Relaxed structures: amorphous SiO2/HfO2 with an oxide layer of 50% Ba and 50% Sm

Each slab has the added oxide between SiO2 below and HfO2 above. Learned potentials melted, quenched and relaxed it. DFT then relaxed only its middle, for up to 12 steps.

A slab (Ba4Hf24O106Si24Sm4), relaxed in r2SCAN:
162
Lattice="10.5 0 0 0 10.5 0 0 0 30" pbc="T T F"
O 2.996 5.014 5.226
O 5.366 3.873 5.627
O 5.246 6.572 5.566
Si 4.455 5.193 5.929
O 0.257 4.085 6.19
O 7.318 8.254 6.161
Si 1.819 4.564 6.293
O 7.016 1.911 6.365
O 10.146 8.079 6.515
O 3.101 0.407 6.747
Si 5.887 7.631 6.651
O 2.465 3.141 6.814
Si 5.922 2.995 6.887
O 4.772 8.794 6.904
O 1.563 6.036 6.957
Si 8.675 8.676 6.999
O 8.685 10.321 7.048
O 2.119 8.527 7.333
Si 8.118 1.306 7.399
Si 0.922 7.451 7.396
Si 3.167 1.871 7.495
O 9.255 2.443 7.51
Si 3.418 9.474 7.48
O 4.739 2.2 7.643
Si 10.026 3.853 7.644
O 4.248 5.209 7.587
O 6.521 4.073 7.978
O 9.201 5.213 8.044
O 6.17 6.789 8.024
O 8.483 7.932 8.424
Si 5.619 5.339 8.497
O 7.323 1.287 8.814
O 0.644 3.569 8.797
Si 9.276 6.598 8.943
O 0.328 7.123 8.889
O 2.486 1.594 8.95
O 3.622 9.763 9.082
Si 2.905 0.413 9.962
O 5.753 5.54 10.101
O 9.332 0.483 10.324
O 8.481 6.303 10.303
Si 7.713 0.769 10.359
Si 0.402 3.709 10.44
O 9.244 3.698 10.616
O 1.517 10.343 10.608
O 4.053 1.061 10.915
Si 7.057 6.017 10.988
O 0.712 2.236 11.136
O 6.993 9.96 11.07
Si 0.209 0.674 11.207
O 1.055 4.942 11.162
O 7.304 2.072 11.258
Si 8.148 3.363 11.728
O 4.633 8.734 11.758
Ba 2.827 6.979 11.884
O 6.799 7.308 11.948
O 7.279 4.749 11.991
Si 6.149 8.929 12.068
Si 3.875 1.752 12.346
O 2.971 3.141 12.299
O 10.457 0.308 12.729
O 4.497 5.277 13.134
O 3.07 0.682 13.232
O 5.055 2.527 13.185
O 8.764 3.036 13.199
Si 3.971 3.815 13.488
O 6.489 9.152 13.693
O 2.259 8.647 13.823
Ba 0.863 2.536 13.905
Sm 6.389 6.111 14.122
Si 2.846 10.022 14.377
Ba 10.343 9.101 14.509
Si 7.953 2.762 14.63
O 7.416 1.291 14.795
O 3.169 3.647 14.853
O 7.051 4.077 14.896
O 5.15 7.512 15.225
Si 5.646 9.019 15.161
O 4.317 10.001 15.167
O 1.787 0.256 15.373
O 9.136 2.868 15.83
O 7.783 6.619 15.856
O 6.572 9.437 16.483
Ba 3.448 1.88 16.635
Sm 7.932 0.867 16.938
O 9.414 9.444 16.91
Sm 8.084 4.552 16.996
O 6.346 2.644 17.31
Hf 8.352 7.828 17.331
O 9.683 6.261 17.513
O 6.859 7.535 18.775
O 1.497 0.946 18.899
O 4.244 1.059 18.947
O 6.861 0.799 18.989
O 9.461 0.935 19.002
O 9.389 4.065 18.993
O 1.419 4.297 18.999
O 6.833 4.581 18.978
O 1.32 7.856 18.99
O 4.297 4.338 19.072
O 4.156 7.599 19.085
Sm 5.46 9.518 19.083
Hf 5.697 2.634 19.192
Hf 0.278 6.056 19.239
O 9.331 8.098 19.185
Hf 0.259 9.664 19.323
Hf 0.307 2.576 19.493
Hf 5.449 6.044 19.507
Hf 8.134 0.804 20.598
Hf 2.958 0.886 20.553
Hf 2.893 4.317 20.583
Hf 8.142 4.355 20.604
Hf 2.792 7.851 20.554
O 7.047 2.628 20.716
Hf 8.04 7.812 20.674
O 1.729 9.656 20.703
O 1.774 6.081 20.759
O 7.019 9.506 20.762
O 1.754 2.583 20.892
O 9.528 6.042 20.904
O 4.288 2.597 21.035
O 6.927 6.112 20.957
O 4.202 9.629 20.989
O 9.593 9.735 21.038
O 9.549 2.578 21.086
O 4.258 6.021 21.108
O 3.128 0.86 22.719
O 8.379 0.86 22.708
O 3.129 4.339 22.717
O 8.38 4.337 22.709
O 3.141 7.848 22.714
O 8.392 7.849 22.704
O 0.409 0.851 22.914
O 5.657 0.85 22.913
O 0.409 4.344 22.915
O 5.658 4.344 22.913
O 0.42 7.847 22.905
O 5.668 7.848 22.902
Hf 4.541 2.598 23.205
Hf 9.792 2.596 23.198
Hf 4.553 6.097 23.196
Hf 9.805 6.095 23.191
Hf 4.552 9.598 23.197
Hf 9.805 9.597 23.189
Hf 1.883 0.848 24.305
Hf 7.136 0.849 24.297
Hf 1.884 4.343 24.304
Hf 7.136 4.344 24.297
Hf 1.89 7.846 24.298
Hf 7.142 7.847 24.29
O 0.735 2.596 24.728
O 3.179 2.599 24.686
O 5.987 2.598 24.726
O 8.429 2.598 24.677
O 0.746 6.1 24.722
O 3.187 6.096 24.668
O 5.997 6.101 24.718
O 8.437 6.096 24.66
O 0.745 9.594 24.721
O 3.186 9.599 24.67
O 5.998 9.595 24.72
O 8.438 9.6 24.659

A slab (Ba4Hf24O106Si24Sm4), relaxed in r2SCAN:
162
Lattice="10.5 0 0 0 10.5 0 0 0 30" pbc="T T F"
O 10.183 8.895 5.482
O 0.717 1.18 5.705
O 10.373 3.712 5.831
O 9.416 6.224 5.753
O 7.665 4.291 6.103
O 4.187 0.811 6.2
O 5.076 3.48 6.245
Si 9.2 7.764 6.248
Si 0.645 10.102 6.177
O 7.568 8.087 6.302
O 2.205 9.547 6.333
O 2.51 2.918 6.382
Si 9.216 4.729 6.407
Si 0.905 2.618 6.508
O 4.89 8.663 6.655
Si 3.995 2.358 6.774
O 5.842 6.102 6.813
Si 6.223 4.49 6.851
Si 3.746 9.859 6.874
Si 6.169 7.696 7.111
O 10.27 10.38 7.511
O 9.73 7.758 7.783
O 9.373 4.705 8.037
O 0.59 2.769 8.128
O 4.166 2.169 8.394
O 6.368 3.982 8.379
Si 9.988 9.17 8.524
O 3.679 10.112 8.494
O 6.127 0.39 8.676
O 6.428 7.874 8.734
Si 10.389 3.931 9.05
O 0.977 9.071 9.145
Si 4.596 0.791 9.157
O 8.571 9.499 9.202
Si 7.413 0.06 9.691
O 8.146 1.496 9.707
Si 6.333 4.612 9.843
O 0.957 4.879 9.781
O 4.979 5.596 9.778
Si 5.93 6.928 9.932
O 7.258 5.959 10.224
O 9.513 3.429 10.31
O 4.302 1.144 10.739
O 0.581 7.186 10.745
Si 1.39 8.577 10.685
Si 8.222 2.621 10.85
O 6.801 3.474 10.874
O 2.962 8.327 10.981
O 5.509 7.88 11.117
O 7.059 10.037 11.131
Si 0.595 5.631 11.178
O 1.8 1.985 11.54
O 3.86 3.732 11.509
Si 3.362 2.15 11.682
O 0.719 9.419 11.933
Ba 8.383 7.787 11.951
O 9.83 5.48 12.11
Si 4.149 7.942 12.064
O 1.814 5.272 12.226
O 8.447 2.082 12.336
Si 3.373 4.938 12.491
O 4.136 6.34 12.495
Sm 0.11 1.62 12.966
Ba 6.166 0.459 13.198
O 4.498 8.92 13.242
O 3.807 1.844 13.26
Si 0.817 8.943 13.621
O 1.975 7.857 13.871
O 9.963 8.05 13.885
O 3.443 4.351 14.025
O 10.36 3.357 14.295
Sm 0.409 5.622 14.264
O 0.761 10.41 14.299
Si 4.249 2.96 14.412
O 5.828 3.064 14.397
O 8.664 5.823 14.649
O 7.65 9.075 14.65
Sm 8.018 3.638 14.855
O 8.387 1.37 15.236
Hf 8.654 7.601 15.565
Ba 3.961 8.047 15.614
O 3.627 2.481 15.862
O 5.542 0.051 16.004
O 0.224 7.044 16.219
Hf 7.552 10.442 16.203
O 6.776 7.145 16.373
O 1.295 4.728 16.523
Ba 0.202 2.194 16.649
O 8.555 3.862 17.013
O 5.113 5.195 16.982
Hf 4.169 0.947 17.118
O 8.789 8.996 17.095
Si 0.903 6.096 17.342
O 2.929 9.878 17.279
Sm 3.295 4.184 17.639
Si 6.049 6.357 17.579
O 7.787 0.674 18.088
O 2.362 6.435 18.071
O 2.624 1.668 18.397
O 10.238 5.924 18.477
O 5.131 7.358 18.527
O 5.211 1.827 18.558
O 10.462 0.563 18.721
O 7.203 5.974 18.708
Hf 8.732 4.403 18.89
Hf 8.95 9.605 19.013
Hf 1.829 10.022 18.99
O 0.042 3.396 19.133
O 0.374 8.612 19.198
O 6.753 9.439 19.598
Hf 6.804 1.105 19.836
O 3.57 3.939 19.792
O 8.136 2.75 19.874
Hf 3.386 6.92 20.016
O 3.031 8.814 19.958
Hf 3.535 2.069 20.221
Hf 6.714 7.482 20.174
Hf 10.171 1.875 20.255
Hf 10.345 6.911 20.287
O 8.664 8.062 20.282
O 8.702 0.443 20.695
O 1.69 0.919 20.657
O 8.848 5.588 20.709
O 1.667 6.121 20.731
O 5.043 0.832 20.798
O 5.142 6.291 20.794
O 3.393 1.926 22.373
O 6.892 1.923 22.373
O 10.399 1.928 22.375
O 3.391 7.176 22.371
O 6.896 7.172 22.369
O 10.403 7.178 22.372
O 3.389 4.648 22.57
O 6.892 4.646 22.566
O 10.393 4.649 22.566
O 3.394 9.899 22.573
O 6.893 9.896 22.567
O 10.395 9.899 22.572
Hf 1.644 0.514 22.859
Hf 5.142 0.512 22.858
Hf 8.642 0.51 22.858
Hf 1.642 5.765 22.855
Hf 5.14 5.76 22.852
Hf 8.641 5.761 22.854
Hf 3.389 3.175 23.958
Hf 6.89 3.174 23.958
Hf 10.393 3.178 23.959
Hf 3.393 8.424 23.958
Hf 6.893 8.422 23.956
Hf 10.396 8.427 23.96
O 1.643 1.884 24.331
O 5.141 1.879 24.331
O 8.639 1.879 24.329
O 1.643 7.132 24.332
O 5.144 7.127 24.325
O 8.644 7.129 24.325
O 1.639 4.326 24.385
O 5.141 4.32 24.379
O 8.641 4.322 24.381
O 1.645 9.574 24.388
O 5.145 9.569 24.383
O 8.641 9.571 24.384

A slab (Ba4Hf24O106Si24Sm4), relaxed in r2SCAN:
162
Lattice="10.5 0 0 0 10.5 0 0 0 30" pbc="T T F"
O 1.71 0.561 5.415
O 2.025 3.406 5.542
O 2.77 6.049 5.805
O 9.518 6.581 5.795
O 8.828 3.955 5.854
O 4.935 7.755 5.918
O 2.35 8.626 5.923
O 10.242 9.147 5.889
Si 1.447 2 6.136
O 10.325 1.927 6.259
Si 1.227 9.735 6.258
O 7.623 1.511 6.363
Si 3.375 7.465 6.373
Si 2.111 4.739 6.519
O 7.717 8.217 6.469
Si 8.882 2.516 6.63
Si 9.522 5.212 6.637
Si 9.323 7.994 6.577
Si 6.15 8.318 6.889
O 0.576 4.932 7.017
O 5.924 9.937 6.982
Si 6.875 0.625 7.53
O 2.175 1.933 7.593
O 3.033 4.495 7.814
O 1.116 10.161 7.848
O 8.635 5.38 8.005
O 3.365 7.484 7.998
O 9.944 7.774 8.083
O 8.842 2.826 8.228
O 5.944 7.46 8.269
O 8.086 10.448 8.375
O 5.98 1.523 8.522
Si 1.67 0.915 8.745
Si 8.258 4.146 8.98
Si 4.543 7.228 9.088
O 6.67 3.954 9.203
O 0.193 1.324 9.354
Si 3.344 4.53 9.411
Si 9.249 0.495 9.514
Si 5.721 2.685 9.612
Si 10.283 8.146 9.619
O 4.2 3.159 9.665
O 4.441 5.766 9.713
O 2.64 0.167 9.823
O 1.401 8.186 9.979
O 9.739 9.579 10.118
O 4.103 8.381 10.171
O 2.098 4.729 10.329
O 8.979 4.273 10.416
Si 2.675 9.133 10.409
O 9.463 7.1 10.554
O 8.524 1.287 10.704
O 6.108 2.056 11.044
Si 7.447 1.699 11.845
Si 9.032 4.23 12.022
Si 8.959 7.313 12.103
O 2.571 9.196 12.052
Ba 2.023 6.066 12.329
O 7.582 8.224 12.291
O 0.04 3.907 12.539
O 8.046 3.048 12.578
O 8.587 5.737 12.58
O 5.15 9.579 12.685
O 7.359 0.424 12.871
O 10.219 7.916 12.877
O 2.46 2.776 13.053
Si 6.733 9.394 13.152
Si 3.709 9.121 13.305
O 5.207 2.507 13.568
Si 0.944 3.041 13.63
Sm 0.596 9.877 13.697
Si 3.833 3.176 13.934
O 0.29 1.619 14.034
O 3.73 4.833 13.978
O 3.8 7.661 13.951
O 2.864 9.96 14.439
O 6.767 9.032 14.688
O 1.114 4.033 14.917
Ba 6.7 6.336 14.963
O 10.257 9.155 15.509
Ba 6.109 1.334 15.551
O 3.559 2.909 15.55
Hf 2.811 4.987 15.85
O 1.618 6.653 16.182
Sm 3.447 8.352 16.257
O 4.42 6.163 16.421
O 8.978 6.402 16.525
Ba 1.352 1.891 16.604
Hf 0.016 7.778 16.855
O 4.851 10.022 16.944
O 7.019 4.296 17.061
O 1.669 9.128 17.451
O 2.556 4.056 17.668
Hf 8.556 5.061 17.976
O 10.248 3.766 18.297
Sm 5.174 5.228 18.376
O 9.787 8.838 18.598
O 3.06 0.927 18.66
O 6.861 1.073 18.701
O 10.387 6.394 18.696
O 10.243 0.905 18.815
O 7.105 6.292 18.794
Hf 5.001 10.375 18.843
O 3.067 6.198 18.911
Hf 1.335 5.018 18.991
O 6.581 9.066 19.241
Hf 1.494 10.174 19.183
Hf 8.393 10.162 19.32
O 3.739 8.979 19.436
O 5.231 3.492 19.789
O 8.327 3.496 19.953
Hf 10.11 2.457 20.169
Hf 6.739 2.33 20.341
Sm 3.24 2.446 20.294
O 1.287 3.596 20.372
Hf 3.11 7.423 20.433
Hf 6.932 7.439 20.423
Hf 10.148 7.555 20.392
O 1.371 8.688 20.48
O 1.396 0.984 20.836
O 5.082 0.958 20.784
O 8.498 1.035 20.833
O 5.048 6.578 20.752
O 8.543 8.829 20.794
O 1.381 6.206 20.859
O 8.571 6.278 20.902
O 3.234 2.188 22.512
O 6.735 2.195 22.518
O 10.228 2.192 22.507
O 3.243 7.437 22.508
O 6.75 7.443 22.512
O 10.233 7.438 22.503
O 3.24 4.909 22.708
O 6.739 4.916 22.715
O 10.238 4.91 22.704
O 3.241 10.161 22.7
O 6.739 10.165 22.707
O 10.236 10.164 22.697
Hf 1.487 0.777 22.986
Hf 4.99 0.78 22.998
Hf 8.487 0.784 22.992
Hf 1.488 6.023 22.99
Hf 4.99 6.028 22.997
Hf 8.492 6.031 22.994
Hf 3.235 3.438 24.1
Hf 6.736 3.445 24.104
Hf 10.235 3.439 24.096
Hf 3.241 8.691 24.09
Hf 6.744 8.693 24.096
Hf 10.239 8.692 24.086
O 1.48 2.143 24.461
O 4.982 2.146 24.474
O 8.488 2.15 24.47
O 1.486 4.586 24.524
O 4.984 4.589 24.528
O 8.489 4.593 24.525
O 1.489 7.395 24.456
O 4.995 7.396 24.467
O 8.499 7.399 24.469
O 1.49 9.837 24.511
O 4.989 9.837 24.52
O 8.492 9.843 24.518

A slab (Ba4Hf24O106Si24Sm4), relaxed in r2SCAN:
162
Lattice="10.5 0 0 0 10.5 0 0 0 29" pbc="T T F"
O 8.546 9.016 5.063
O 9.991 1.163 5.26
O 8.214 6.169 5.293
O 1.482 3.083 5.689
O 9.409 3.753 5.706
Si 7.879 7.685 5.827
Si 9.007 10.452 5.815
O 6.736 4.058 5.889
O 7.59 0.715 6.032
Si 10.462 2.546 6.049
O 2.165 5.665 5.972
O 6.249 7.796 5.982
Si 8.198 4.75 6.136
O 4.088 3.887 6.309
O 3.49 7.952 6.276
Si 2.477 4.132 6.457
O 5.176 10.099 6.498
Si 4.969 8.501 6.72
Si 5.566 3.624 6.937
Si 2.273 7.023 6.87
O 0.841 7.789 6.919
Si 6.334 0.602 7.05
O 9.816 9.944 7.14
O 5.664 2.043 7.25
O 8.616 7.689 7.264
O 10.492 2.224 7.632
Si 10.016 8.405 7.641
O 8.33 4.993 7.753
O 2.137 4.033 8.042
O 5.89 4.426 8.336
O 4.992 8.235 8.309
O 6.987 0.029 8.415
O 2.608 6.528 8.395
Si 0.323 1.556 9.042
Si 7.31 4.896 9.017
O 1.105 0.17 9.098
Si 3.668 7.585 9.123
O 10.43 8.373 9.201
O 2.666 8.764 9.54
O 9.336 1.358 9.641
Si 1.498 4.186 9.61
O 0.114 4.937 9.834
O 1.225 2.567 9.926
Si 1.139 9.254 9.901
O 7.73 3.645 10.011
O 7.355 6.217 9.953
Si 6.805 10.283 10.007
O 4.379 6.744 10.286
O 7.693 8.964 10.289
O 5.316 9.986 10.516
Si 8.41 2.224 10.628
O 7.136 1.198 10.787
O 2.539 4.566 10.845
Si 7.538 7.52 10.996
Ba 4.593 2.922 11.158
O 3.222 0.771 11.266
O 0.904 9.294 11.465
Si 4.19 10.106 11.702
Sm 9.38 4.982 11.777
Si 4.666 7.244 11.794
O 9.265 2.684 11.871
O 8.815 7.221 11.89
O 6.241 7.538 11.97
O 3.772 8.561 12.037
Ba 1.136 1.4 12.61
O 4.272 6.052 12.787
O 0.566 5.883 12.94
Hf 2.409 5.226 12.963
O 4.774 0.044 13.15
O 7.627 4.51 13.248
Sm 10.379 8.301 13.202
O 9.691 0.024 13.309
O 6.067 2.279 13.38
O 2.62 3.391 13.515
O 7.241 10.478 13.912
Si 5.853 0.779 14.048
Si 7.135 3.315 14.173
O 1.897 8.059 14.317
Si 8.668 0.592 14.398
O 8.337 2.219 14.679
O 1.987 0.253 15.041
O 2.653 5.61 15.01
Ba 5.397 6.354 15.248
Si 2.432 9.241 15.344
O 6.224 3.856 15.397
O 9.832 7.471 15.546
O 5.446 0.853 15.608
O 3.954 8.916 15.797
O 9.199 10.387 15.766
Sm 2.363 3.473 15.856
O 6.731 8.454 15.902
Hf 1.268 6.741 16.043
O 0.576 2.195 16.095
O 0.534 4.867 16.532
O 1.393 8.865 16.575
Hf 8.572 8.559 16.707
Hf 0.555 0.28 16.94
Hf 5.481 9.649 16.959
Sm 5.813 2.535 17.253
Hf 9.827 3.315 17.279
O 7.868 3.456 17.572
O 3.801 3.618 17.594
O 2.331 6.797 17.756
O 7.326 10.281 17.762
O 7.935 7.145 18.002
O 2.02 0.596 18.15
O 9.781 1.432 18.172
O 9.83 9.329 18.201
O 4.824 0.612 18.276
O 5.11 8.293 18.492
O 9.874 4.143 19.037
Hf 8.576 0.126 19.263
O 5.862 3.433 19.339
Hf 3.448 7.232 19.335
Hf 3.34 0.404 19.522
O 5.039 5.954 19.453
Ba 10.378 6.64 19.537
Hf 6.69 7.284 19.494
Hf 7.929 3.751 19.598
Hf 3.993 4.025 19.605
O 7.886 1.846 20.141
O 2.956 2.251 20.121
O 2.562 5.531 20.115
O 2.706 8.993 20.07
O 7.736 5.664 20.179
O 7.658 8.964 20.151
O 3.909 0.293 21.767
O 9.162 0.296 21.775
O 3.908 3.797 21.768
O 9.158 3.799 21.775
O 3.91 7.296 21.767
O 9.161 7.295 21.774
O 1.382 0.301 21.966
O 6.634 0.303 21.966
O 1.38 3.8 21.964
O 6.633 3.802 21.967
O 1.383 7.299 21.965
O 6.634 7.302 21.968
Hf 2.496 2.051 22.251
Hf 7.748 2.051 22.258
Hf 2.497 5.55 22.252
Hf 7.749 5.551 22.26
Hf 2.498 9.05 22.252
Hf 7.75 9.051 22.259
Hf 5.161 0.299 23.352
Hf 10.414 0.3 23.359
Hf 5.161 3.8 23.352
Hf 10.414 3.8 23.358
Hf 5.161 7.3 23.353
Hf 10.413 7.299 23.358
O 3.866 2.048 23.722
O 9.118 2.051 23.731
O 3.868 5.551 23.723
O 9.119 5.552 23.734
O 3.868 9.048 23.725
O 9.12 9.047 23.732
O 1.059 2.051 23.779
O 6.307 2.05 23.78
O 1.061 5.549 23.778
O 6.308 5.55 23.78
O 1.06 9.051 23.778
O 6.308 9.053 23.779

A slab (Ba4Hf24O106Si24Sm4), relaxed in r2SCAN:
162
Lattice="10.5 0 0 0 10.5 0 0 0 30" pbc="T T F"
O 1.194 2.421 5.398
O 9.444 0.815 5.758
O 3.773 2.955 5.823
O 1.853 4.984 5.781
O 1.628 7.661 5.876
O 5.391 8.342 6.032
Si 2.246 3.444 6.116
O 3.962 6.274 6.102
O 7.312 9.922 6.057
O 5.031 0.62 6.172
Si 0.433 1.247 6.22
O 1.341 10.381 6.177
O 9.752 8.802 6.346
Si 2.404 6.354 6.471
O 6.418 5.698 6.603
Si 0.856 8.887 6.614
Si 5.823 9.786 6.646
Si 8.786 10.09 6.609
Si 4.861 2.137 6.73
O 6.269 3.005 6.742
Si 5.295 6.881 6.746
Si 6.443 4.4 7.595
O 0.125 1.775 7.723
O 2.088 3.343 7.715
O 2.34 6.485 8.1
O 1.108 8.76 8.212
O 8.699 10.322 8.225
O 4.353 1.982 8.282
O 5.27 7.155 8.348
O 5.719 9.681 8.274
O 5.158 4.375 8.591
O 7.704 4.504 8.626
Si 0.986 2.712 8.703
Si 1.553 7.498 9.113
Si 5.941 8.342 9.203
Si 4.539 3.122 9.441
O 0.121 3.906 9.351
O 7.549 8.411 9.402
O 0.365 6.594 9.706
Si 8.222 9.876 9.67
O 1.493 1.684 9.824
O 7.325 0.566 10.312
O 3.285 3.784 10.253
Si 7.775 4.723 10.263
Si 0.14 5.15 10.377
O 2.484 7.923 10.355
O 5.366 2.336 10.598
O 9.498 9.617 10.604
O 7.736 3.22 10.847
O 6.699 5.827 10.755
O 5.452 8.146 10.759
O 9.149 5.275 10.925
Si 6.864 1.903 11.157
Si 1.616 1.134 11.315
O 2.557 10.321 11.305
O 1.22 4.766 11.541
Si 2.568 3.853 11.707
Si 6.399 7.131 11.731
Si 2.318 8.72 11.758
O 0.258 0.762 12.103
O 7.694 8.085 12.131
Si 10.081 9.778 12.075
O 2.28 2.313 12.185
O 0.739 8.653 12.245
O 6.827 1.553 12.694
Ba 4.684 0.163 12.992
O 3.352 4.413 12.966
O 3.187 8.449 13.026
O 5.867 6.651 13.13
O 9.191 9.696 13.411
Si 8 8.562 13.68
O 6.765 9.352 14.369
Si 3.758 3.884 14.467
O 4.431 2.416 14.554
O 8.572 7.369 14.605
O 4.68 5.105 14.951
Sm 6.775 5.909 15.056
Ba 1.449 9.092 15.147
Ba 7.195 2.077 15.198
O 8.255 4.324 15.225
Ba 10.461 5.292 15.321
O 3.725 10.182 15.414
O 2.516 3.884 15.572
Sm 5.444 9.114 16.168
Sm 3.657 1.641 16.675
O 1.495 7.061 16.832
Sm 3.739 5.539 16.921
O 5.699 6.969 16.899
O 1.487 0.309 16.956
O 5.893 0.555 16.971
O 5.13 3.673 17.18
O 10.079 5.376 18.615
O 4.772 8.999 18.639
O 7.354 8.961 18.598
O 7.279 2.042 18.723
O 10.067 2.078 18.731
O 2.13 2.217 18.662
O 2.128 5.231 18.681
O 7.249 5.44 18.692
Hf 0.809 7.057 18.72
O 10.386 8.964 18.694
Hf 0.81 0.418 18.751
O 4.712 1.815 18.869
O 4.747 5.589 18.941
Hf 6.182 0.274 18.989
Hf 6.033 3.707 18.959
Hf 6.175 7.209 18.982
Hf 0.855 3.715 19.22
O 2.385 0.056 20.008
O 2.397 7.4 19.956
Hf 8.673 5.466 20.229
Hf 8.841 8.979 20.181
Hf 3.409 1.959 20.313
Hf 8.672 1.993 20.268
Hf 3.394 5.474 20.348
Hf 3.655 8.986 20.305
O 7.648 0.196 20.439
O 7.644 7.25 20.441
O 7.593 3.744 20.539
O 10.158 7.159 20.63
O 10.131 0.244 20.675
O 2.262 3.722 20.704
O 4.789 3.706 20.674
O 4.893 7.289 20.745
O 4.885 0.18 20.758
O 10.091 3.753 20.761
O 3.719 1.976 22.388
O 8.969 1.977 22.387
O 3.718 5.479 22.387
O 8.968 5.479 22.385
O 3.717 8.976 22.386
O 8.968 8.979 22.385
O 0.997 1.97 22.583
O 6.246 1.971 22.583
O 0.996 5.468 22.582
O 6.247 5.469 22.584
O 0.996 8.97 22.582
O 6.246 8.97 22.582
Hf 5.133 0.219 22.87
Hf 10.383 0.22 22.871
Hf 5.134 3.721 22.872
Hf 10.384 3.72 22.87
Hf 5.134 7.22 22.871
Hf 10.384 7.22 22.869
Hf 2.469 1.969 23.973
Hf 7.72 1.97 23.972
Hf 2.469 5.469 23.972
Hf 7.72 5.47 23.971
Hf 2.47 8.968 23.97
Hf 7.719 8.97 23.971
O 3.765 0.221 24.343
O 9.015 0.225 24.344
O 3.764 3.724 24.343
O 9.015 3.725 24.341
O 3.764 7.224 24.344
O 9.015 7.225 24.341
O 1.324 0.219 24.397
O 6.574 0.22 24.395
O 1.323 3.719 24.397
O 6.574 3.72 24.399
O 1.324 7.218 24.395
O 6.575 7.22 24.396

A slab (Ba4Hf24O106Si24Sm4), relaxed in r2SCAN:
162
Lattice="10.5 0 0 0 10.5 0 0 0 30" pbc="T T F"
O 4.05 3.231 5.462
O 6.595 4.036 5.534
O 1.349 4.02 5.714
O 7.47 6.649 5.725
O 6.12 1.372 5.871
O 3.249 5.728 5.945
O 5.039 7.69 5.88
Si 5.555 2.891 6.047
O 9.084 4.483 6.133
O 6.96 9.418 6.082
Si 2.902 4.169 6.194
Si 7.578 5.099 6.299
Si 6.583 7.89 6.361
O 8.576 0.774 6.553
Si 0.034 3.964 6.699
Si 3.808 7.034 6.709
Si 7.029 0.372 6.808
O 2.605 8.134 6.819
O 0.008 2.388 7.087
O 0.534 10.145 7.051
Si 9.966 0.881 7.363
O 5.448 2.96 7.653
Si 1.488 8.949 7.704
O 2.979 3.756 7.786
O 6.995 5.216 7.834
O 0.316 5.029 7.89
O 6.71 7.757 7.986
O 4.504 6.445 8.083
O 0.514 7.755 8.26
O 6.599 0.377 8.432
Si 4.164 3.02 8.61
Si 6.077 6.374 8.552
O 2.411 9.719 8.79
O 9.461 0.794 8.893
Si 0.559 6.25 8.901
O 3.743 1.508 9.018
Si 5.473 0.506 9.598
O 1.442 1.277 9.802
O 1.885 6.012 9.769
Si 2.815 0.258 9.933
O 9.742 6.254 9.861
O 4.451 3.882 9.962
O 4.391 9.95 10.019
O 6.284 6.352 10.122
Si 10.481 0.686 10.199
O 0.17 9.64 10.731
O 6.136 1.141 10.9
O 9.162 3.892 10.87
Si 9.511 5.433 11.225
Si 1.875 6.228 11.37
O 9.927 1.491 11.493
Si 4.319 4.298 11.536
O 2.518 10.343 11.527
Si 6.612 6.2 11.686
O 1.918 7.777 11.776
O 3.179 5.424 11.88
Si 1.305 9.314 11.904
O 0.456 5.665 12.022
O 8.204 6.016 12.003
Si 9.149 2.798 12.091
O 5.741 4.877 12.094
O 3.909 2.962 12.341
Si 6.646 0.982 12.474
O 7.685 2.218 12.51
O 6.115 7.492 12.481
O 7.088 9.962 12.841
O 9.761 3.465 13.387
O 0.743 9.45 13.376
O 5.557 1.395 13.605
Si 6.536 8.587 13.64
Si 4.371 2.5 13.841
Ba 0.572 1.414 14.295
O 5.19 8.903 14.469
O 3.249 1.631 14.625
O 7.697 7.871 14.556
Ba 0.541 7.231 14.671
O 4.742 3.76 14.765
O 8.682 1.401 15.253
Ba 7.742 3.596 15.289
Sm 4.068 10.309 15.819
Ba 4.152 6.679 15.869
O 1.919 5.141 16.2
O 2.505 8.757 16.218
Sm 3.231 3.204 16.543
O 9.519 5.743 16.479
Hf 7.978 7.098 16.488
O 1.362 1.996 16.633
O 9.658 8.424 16.619
Sm 8.423 10.333 16.581
O 6.44 5.749 16.724
O 6.644 8.78 16.854
O 5.124 1.479 16.966
Hf 0.593 5.125 17.756
Sm 1.007 8.943 18.029
O 9.978 0.311 18.222
O 9.936 3.432 18.168
O 4.698 3.808 18.324
O 2.21 0.314 18.434
O 7.226 3.543 18.508
O 2.017 3.694 18.536
O 1.722 6.778 18.482
O 7.344 0.228 18.556
Hf 0.8 1.897 18.569
O 7.606 7.077 18.563
O 4.811 7.278 18.685
Hf 5.945 1.873 18.75
Hf 6.075 5.332 18.801
Hf 6.211 8.792 18.782
O 4.845 10.161 19.038
O 9.867 5.497 19.61
Hf 8.745 3.608 19.898
O 9.863 8.793 19.892
Hf 8.798 0.19 20.016
Hf 3.132 6.899 19.981
Hf 3.278 0.253 20.08
O 4.538 1.96 20.149
Hf 3.38 3.701 20.056
Hf 8.856 7.114 20.146
O 9.871 1.9 20.223
O 4.59 5.373 20.246
O 2.439 8.826 20.384
O 2.032 1.91 20.483
O 7.352 1.858 20.491
O 7.374 5.318 20.468
O 7.309 8.843 20.512
O 2.095 5.301 20.61
O 3.276 0.103 22.166
O 8.524 0.104 22.159
O 3.273 3.6 22.166
O 8.523 3.601 22.161
O 3.271 7.098 22.16
O 8.52 7.099 22.154
O 0.739 7.101 22.349
O 5.991 7.1 22.349
O 0.746 0.103 22.36
O 5.993 0.099 22.356
O 0.743 3.601 22.36
O 5.992 3.598 22.359
Hf 7.108 1.849 22.643
Hf 7.107 5.35 22.638
Hf 1.857 5.352 22.644
Hf 1.857 8.85 22.642
Hf 7.107 8.849 22.636
Hf 1.86 1.852 22.65
Hf 9.77 0.099 23.747
Hf 9.768 3.6 23.749
Hf 4.52 7.098 23.744
Hf 9.768 7.1 23.741
Hf 4.521 0.097 23.751
Hf 4.521 3.599 23.752
O 3.223 1.853 24.13
O 8.471 1.852 24.121
O 3.221 5.353 24.121
O 8.47 5.355 24.117
O 3.223 8.848 24.116
O 8.472 8.851 24.111
O 5.665 1.847 24.17
O 0.414 1.851 24.174
O 0.412 5.353 24.168
O 5.665 5.351 24.166
O 0.414 8.847 24.166
O 5.666 8.846 24.166
